Relaxed structures from a DFT study of gaseous Zn(OH)(acac); name: (acetylacetonato)(hydroxo)zinc

They can include metastable forms and fragments. An ion may have rearranged or come apart. Learned potentials proposed many of the starting structures.

The neutral form of Zn(OH)(acac) (5 C, 8 H, 3 O and 1 Zn atoms, singlet), relaxed in ωB97X-D3(BJ):
17
pbc="F F F"
Zn -0.393 1.914 -1.248
O -0.72 3.401 -2.213
H -0.011 3.629 -2.822
C 2.364 -1.192 -0.486
C 1.115 -0.352 -0.391
O 1.09 0.666 -1.162
C 0.096 -0.725 0.505
C -1.117 -0.036 0.696
C -2.117 -0.557 1.697
O -1.471 1.028 0.085
H 2.347 -2.054 0.194
H 2.478 -1.542 -1.523
H 3.236 -0.559 -0.259
H 0.259 -1.622 1.101
H -2.31 0.226 2.446
H -3.069 -0.752 1.179
H -1.777 -1.472 2.199

The cation of Zn(OH)(acac) (5 C, 8 H, 3 O and 1 Zn atoms, charge +1, doublet), relaxed in ωB97X-D3(BJ):
17
pbc="F F F"
Zn -0.424 1.897 -1.478
O -0.936 3.283 -2.438
H -0.331 3.603 -3.116
C 2.425 -1.197 -0.427
C 1.19 -0.361 -0.414
O 1.062 0.587 -1.206
C 0.139 -0.698 0.561
C -1.145 0.012 0.714
C -2.094 -0.476 1.757
O -1.432 0.984 0.002
H 2.156 -2.247 -0.633
H 3.126 -0.833 -1.188
H 2.898 -1.176 0.569
H 0.327 -1.546 1.226
H -1.608 -0.437 2.746
H -3.004 0.137 1.76
H -2.348 -1.532 1.563

The anion of Zn(OH)(acac) (5 C, 8 H, 3 O and 1 Zn atoms, charge -1, doublet), relaxed in ωB97X-D3(BJ):
17
pbc="F F F"
Zn -0.631 1.561 -1.492
O -1.032 2.836 -2.784
H -0.28 2.934 -3.376
C 2.474 -0.984 -0.353
C 1.141 -0.279 -0.376
O 1.02 0.609 -1.377
C 0.153 -0.562 0.584
C -1.135 -0.019 0.733
C -2.048 -0.47 1.846
O -1.684 0.92 -0.058
H 2.547 -1.706 0.476
H 2.648 -1.526 -1.303
H 3.302 -0.255 -0.254
H 0.428 -1.32 1.327
H -2.337 0.385 2.488
H -2.989 -0.886 1.438
H -1.576 -1.238 2.481
